Relaxed structures: Fm-3m Au(111) on P-3m1 SrMg2As2(0001)

7 cells of Au(111) on 3 of SrMg2As2(0001), with [12-3] along [1-100]; the film is strained by −0.9% and −0.9% in the plane and +1.3% along its normal. The learned potential PET-MAD placed the film on the substrate, for up to three pairs of terminations. DFT then relaxed up to 6 Å on each side of the interface, with the rest of the substrate held and the rest of the film rigid, and the same atoms of each slab alone.

The interface (As18Au35Mg18Sr9), relaxed in r2SCAN+rVV10:
80
Lattice="0 7.6245 0 -6.603 -3.8122 0 0 0 46.08" pbc="T T F"
Mg -4.406 -2.538 7.042
Mg -2.205 1.274 7.042
Mg -0.004 5.087 7.042
As -2.204 -1.269 7.628
As -4.405 2.544 7.628
As -0.003 2.544 7.628
Sr -6.602 -3.808 9.639
Sr -4.401 0.004 9.639
Sr -2.2 3.816 9.639
As -4.402 -2.542 11.558
As -2.201 1.271 11.558
As 0 5.083 11.558
Mg -2.201 -1.271 12.365
Mg -4.402 2.541 12.365
Mg 0 2.542 12.365
Mg -4.402 -2.542 14.263
Mg -2.201 1.271 14.263
Mg 0 5.083 14.263
As -2.201 -1.271 15.07
As -4.402 2.541 15.07
As 0 2.542 15.07
Sr -4.402 0 17.009
Sr 0 0 17.009
Sr -2.201 3.812 17.009
As -4.402 -2.542 18.947
As -2.201 1.271 18.947
As 0 5.083 18.947
Mg -2.201 -1.271 19.753
Mg -4.402 2.541 19.753
Mg 0 2.542 19.753
Mg -4.402 -2.542 21.652
Mg -2.201 1.271 21.652
Mg 0 5.083 21.652
As -6.6 -1.267 22.457
As -2.205 -1.271 22.457
As -4.399 2.538 22.456
Sr -6.602 -3.812 24.373
Sr -4.4 0.002 24.386
Sr -2.198 3.813 24.374
As -2.169 1.273 26.297
As -4.412 5.059 26.29
As -0.012 5.111 26.291
Mg -2.238 -1.269 27.083
Mg -6.573 -1.232 27.079
Mg -4.383 2.505 27.079
Au -1.355 1.083 28.935
Au -4.992 4.465 28.931
Au -0.239 5.926 28.949
Au -2.191 3.83 29.416
Au -3.137 -1.083 29.572
Au -5.971 -0.531 29.57
Au -4.075 1.653 29.57
Au -6.602 -3.768 31.246
Au -0.975 2.7 31.809
Au -3.813 3.352 31.802
Au -1.823 5.476 31.806
Au -4.746 -1.635 31.862
Au -2.784 0.56 31.858
Au -5.676 1.175 31.852
Au -6.309 -2.148 34.176
Au -1.593 -0.515 34.176
Au -4.422 0.03 34.176
Au -2.536 2.208 34.176
Au -5.366 2.753 34.176
Au -0.649 4.387 34.176
Au -3.479 4.931 34.176
Au -3.165 -1.062 36.581
Au -5.995 -0.518 36.581
Au -1.278 1.116 36.581
Au -4.108 1.661 36.581
Au -2.222 3.839 36.581
Au -5.051 4.384 36.581
Au -0.335 6.017 36.581
Au -4.736 -1.605 39.046
Au -0.02 0.029 39.046
Au -2.849 0.574 39.046
Au -5.679 1.118 39.046
Au -0.963 2.752 39.046
Au -3.793 3.297 39.046
Au -1.906 5.475 39.046

The strained slab of Fm-3m Au(111) alone (Au35), relaxed in r2SCAN+rVV10:
35
Lattice="0 7.6245 0 -6.603 -3.8122 0 0 0 23.04" pbc="T T F"
Au -3.122 -1.06 6.707
Au -5.952 -0.515 6.706
Au -1.236 1.118 6.707
Au -4.066 1.663 6.706
Au -2.179 3.841 6.707
Au -5.009 4.386 6.706
Au -0.292 6.02 6.707
Au -6.585 -3.777 9.14
Au -4.698 -1.599 9.14
Au -2.812 0.58 9.14
Au -5.642 1.124 9.14
Au -0.925 2.758 9.14
Au -3.755 3.303 9.14
Au -1.869 5.481 9.14
Au -6.281 -2.143 11.522
Au -1.564 -0.51 11.522
Au -4.394 0.035 11.522
Au -2.507 2.213 11.522
Au -5.337 2.758 11.522
Au -0.621 4.392 11.522
Au -3.451 4.936 11.522
Au -3.136 -1.058 13.927
Au -5.966 -0.513 13.927
Au -1.25 1.121 13.927
Au -4.08 1.666 13.927
Au -2.193 3.844 13.927
Au -5.023 4.389 13.927
Au -0.307 6.022 13.927
Au -6.594 -3.778 16.392
Au -4.707 -1.6 16.392
Au -2.821 0.579 16.392
Au -5.651 1.123 16.392
Au -0.934 2.757 16.392
Au -3.764 3.302 16.392
Au -1.878 5.48 16.392
